Relaxed structures from a DFT study of NH2 adsorbed on bare GaAs(110)

They can include metastable forms and reference structures, such as a clean host or a free molecule. Learned potentials proposed many of the starting structures, and made any amorphous part.

A slab (As30Ga30H2N, net moment 1 μB), relaxed in r2SCAN+rVV10 with the first 24 atoms held:
63
Lattice="11.9803 0 0 0 11.2952 0 0 0 25" pbc="T T F"
As 1.997 1.584 5
As 5.99 1.583 5.001
As 9.984 1.584 5
As 1.997 7.231 5
As 5.99 7.231 5
As 9.984 7.231 5
Ga 0 0.397 5.671
Ga 3.993 0.396 5.671
Ga 7.987 0.396 5.671
Ga 0 6.044 5.671
Ga 3.993 6.044 5.671
Ga 7.987 6.044 5.671
Ga 1.996 2.787 7.159
Ga 5.99 2.787 7.159
Ga 9.984 2.787 7.159
As 0 4.211 7.239
As 3.993 4.21 7.239
As 7.987 4.21 7.239
Ga 1.997 8.434 7.158
Ga 5.99 8.434 7.159
Ga 9.984 8.434 7.158
As 0 9.858 7.238
As 3.994 9.858 7.238
As 7.987 9.858 7.238
As 1.994 1.424 9.229
As 5.993 1.411 9.2
As 9.986 1.427 9.228
Ga 7.994 5.644 9.238
Ga 11.979 5.641 9.235
Ga 3.996 5.65 9.233
As 1.992 7.077 9.228
As 5.996 7.084 9.236
As 9.985 7.086 9.237
Ga 3.988 11.288 9.229
Ga 7.998 11.288 9.243
Ga 11.976 11.283 9.242
Ga 6.002 2.788 11.239
As 4.001 4.204 11.223
As 8.001 4.198 11.227
As 11.973 4.19 11.212
As 3.986 9.831 11.208
As 7.981 9.913 11.245
Ga 9.982 2.745 11.316
Ga 1.999 2.789 11.289
Ga 1.975 8.427 11.3
Ga 6.024 8.446 11.309
Ga 9.957 8.443 11.318
As 11.968 9.867 11.251
Ga 0.003 0.413 12.825
Ga 3.91 0.372 12.765
Ga 3.991 6.047 12.78
Ga 8.007 6.04 12.789
Ga 11.976 6.026 12.77
As 6.061 1.337 13.201
Ga 8.275 11.27 13.284
As 1.998 1.612 13.473
As 10.03 1.631 13.489
As 1.991 7.218 13.453
As 5.996 7.214 13.453
As 9.998 7.225 13.47
N 8.232 10.08 14.689
H 7.457 9.431 14.751
H 8.476 10.411 15.612

A slab (As30Ga30H2N, net moment 1 μB), relaxed in r2SCAN+rVV10 with the first 24 atoms held:
63
Lattice="11.9803 0 0 0 11.2952 0 0 0 25" pbc="T T F"
As 1.997 1.584 5
As 5.99 1.583 5.001
As 9.984 1.584 5
As 1.997 7.231 5
As 5.99 7.231 5
As 9.984 7.231 5
Ga 0 0.397 5.671
Ga 3.993 0.396 5.671
Ga 7.987 0.396 5.671
Ga 0 6.044 5.671
Ga 3.993 6.044 5.671
Ga 7.987 6.044 5.671
Ga 1.996 2.787 7.159
Ga 5.99 2.787 7.159
Ga 9.984 2.787 7.159
As 0 4.211 7.239
As 3.993 4.21 7.239
As 7.987 4.21 7.239
Ga 1.997 8.434 7.158
Ga 5.99 8.434 7.159
Ga 9.984 8.434 7.158
As 0 9.858 7.238
As 3.994 9.858 7.238
As 7.987 9.858 7.238
As 1.999 1.424 9.229
As 5.988 1.428 9.228
As 9.981 1.411 9.201
Ga 3.995 5.64 9.235
Ga 7.98 5.644 9.238
Ga 11.977 5.65 9.234
As 2.001 7.077 9.228
As 5.988 7.086 9.237
As 9.978 7.084 9.236
Ga 0.005 11.288 9.229
Ga 3.998 11.284 9.242
Ga 7.975 11.289 9.242
Ga 9.971 2.786 11.241
As 4 4.19 11.212
As 7.973 4.198 11.228
As 11.972 4.203 11.223
As 0.006 9.831 11.209
As 7.992 9.913 11.243
Ga 5.992 2.746 11.317
Ga 1.994 2.789 11.289
Ga 2.018 8.427 11.299
Ga 6.016 8.443 11.317
Ga 9.949 8.446 11.309
As 4.005 9.867 11.251
Ga 0.081 0.373 12.766
Ga 3.99 0.415 12.824
Ga 0.001 6.047 12.78
Ga 3.997 6.027 12.769
Ga 7.966 6.04 12.789
As 9.911 1.338 13.206
Ga 7.696 11.269 13.282
As 1.994 1.612 13.473
As 5.943 1.631 13.49
As 2.002 7.218 13.453
As 5.975 7.226 13.47
As 9.977 7.215 13.452
H 8.506 9.423 14.75
N 7.736 10.077 14.685
H 7.486 10.404 15.608

A slab (As30Ga30H2N, net moment 1 μB), relaxed in r2SCAN+rVV10 with the first 24 atoms held:
63
Lattice="11.9803 0 0 0 11.2952 0 0 0 25" pbc="T T F"
As 1.997 1.584 5
As 5.99 1.583 5.001
As 9.984 1.584 5
As 1.997 7.231 5
As 5.99 7.231 5
As 9.984 7.231 5
Ga 0 0.397 5.671
Ga 3.993 0.396 5.671
Ga 7.987 0.396 5.671
Ga 0 6.044 5.671
Ga 3.993 6.044 5.671
Ga 7.987 6.044 5.671
Ga 1.996 2.787 7.159
Ga 5.99 2.787 7.159
Ga 9.984 2.787 7.159
As 0 4.211 7.239
As 3.993 4.21 7.239
As 7.987 4.21 7.239
Ga 1.997 8.434 7.158
Ga 5.99 8.434 7.159
Ga 9.984 8.434 7.158
As 0 9.858 7.238
As 3.994 9.858 7.238
As 7.987 9.858 7.238
As 1.999 1.411 9.2
As 5.992 1.428 9.228
As 9.981 1.425 9.23
Ga 4.001 5.644 9.238
Ga 7.986 5.64 9.235
Ga 0.004 5.65 9.234
As 2.003 7.084 9.236
As 5.992 7.086 9.237
As 9.98 7.077 9.228
Ga 4.005 11.289 9.242
Ga 7.983 11.284 9.242
Ga 11.974 11.288 9.229
Ga 2.01 2.787 11.24
As 0.009 4.204 11.224
As 4.008 4.199 11.228
As 7.98 4.191 11.213
As 11.974 9.832 11.209
As 3.987 9.913 11.242
Ga 5.989 2.745 11.317
Ga 9.986 2.79 11.29
Ga 2.031 8.447 11.309
Ga 5.964 8.444 11.317
Ga 9.962 8.427 11.299
As 7.975 9.867 11.25
Ga 7.994 0.413 12.825
Ga 11.9 0.373 12.766
Ga 4.014 6.041 12.789
Ga 7.983 6.028 12.77
Ga 11.979 6.047 12.78
As 2.07 1.337 13.203
Ga 4.286 11.269 13.28
As 6.039 1.63 13.491
As 9.987 1.613 13.473
As 2.003 7.215 13.452
As 6.004 7.227 13.471
As 9.978 7.219 13.453
N 4.241 10.076 14.683
H 3.46 9.435 14.75
H 4.495 10.403 15.605
